Relaxed crystal structures

K6Pb2O5 (P-1), relaxed in r2SCAN:
{"group": "P-1", "cell": {"a": 6.408, "b": 7.6, "c": 12.455, "alpha": 78.82, "beta": 84.11, "gamma": 87.73}, "sites": [["K", "2i", 0.0678, 0.3928, 0.1349], ["K", "2i", 0.0906, 0.8672, 0.1246], ["K", "2i", 0.185, 0.0507, 0.3771], ["K", "2i", 0.1958, 0.5122, 0.378], ["K", "2i", 0.2771, 0.7005, 0.6254], ["K", "2i", 0.4198, 0.407, 0.8835], ["Pb", "2i", 0.2569, 0.2103, 0.6363], ["Pb", "2i", 0.4116, 0.8704, 0.8543], ["O", "2i", 0.0147, 0.242, 0.5265], ["O", "2i", 0.1173, 0.3827, 0.743], ["O", "2i", 0.1467, 0.9483, 0.7446], ["O", "2i", 0.245, 0.6735, 0.9777], ["O", "2i", 0.4212, 0.3067, 0.2422]]}
